Relaxed structures: Fm-3m Ca(100) on C2/c Y2SiO5(11-1)

10 cells of Ca(100) on 2 of Y2SiO5(11-1), with [011] along [1-10]; the film is strained by +1.2% and −2.9% in the plane and +0.9% along its normal. The learned potential PET-MAD placed the film on the substrate, for up to three pairs of terminations. DFT then relaxed up to 6 Å on each side of the interface, with the rest of the substrate held and the rest of the film rigid, and the same atoms of each slab alone.

The strained slab of Fm-3m Ca(100) alone (Ca50), relaxed in r2SCAN+rVV10:
50
Lattice="7.9476 0 0 -0.2087 19.0897 0 0 0 25.6" pbc="T T F"
Ca 1.692 3.804 7.296
Ca 5.666 3.804 7.296
Ca 1.651 7.622 7.296
Ca 5.624 7.622 7.296
Ca 1.609 11.44 7.296
Ca 5.582 11.44 7.296
Ca 1.567 15.258 7.296
Ca 5.541 15.258 7.296
Ca 1.525 19.076 7.296
Ca 5.499 19.076 7.296
Ca 3.699 1.9 10.012
Ca 7.673 1.9 10.012
Ca 3.657 5.718 10.012
Ca 7.631 5.718 10.012
Ca 3.616 9.536 10.012
Ca 7.589 9.536 10.012
Ca 3.574 13.354 10.012
Ca 7.548 13.354 10.012
Ca 3.532 17.172 10.012
Ca 7.506 17.172 10.012
Ca 1.694 3.813 12.799
Ca 5.668 3.813 12.799
Ca 1.653 7.631 12.799
Ca 5.626 7.631 12.799
Ca 1.611 11.449 12.799
Ca 5.585 11.449 12.799
Ca 1.569 15.267 12.799
Ca 5.543 15.267 12.799
Ca 1.527 19.085 12.799
Ca 5.501 19.085 12.799
Ca 3.699 1.9 15.588
Ca 7.673 1.9 15.588
Ca 3.657 5.718 15.588
Ca 7.631 5.718 15.588
Ca 3.616 9.536 15.588
Ca 7.589 9.536 15.588
Ca 3.574 13.354 15.588
Ca 7.548 13.354 15.588
Ca 3.532 17.172 15.588
Ca 7.506 17.172 15.588
Ca 1.692 3.804 18.304
Ca 5.666 3.804 18.304
Ca 1.65 7.622 18.304
Ca 5.624 7.622 18.304
Ca 1.609 11.44 18.304
Ca 5.582 11.44 18.304
Ca 1.567 15.258 18.304
Ca 5.541 15.258 18.304
Ca 1.525 19.076 18.304
Ca 5.499 19.076 18.304
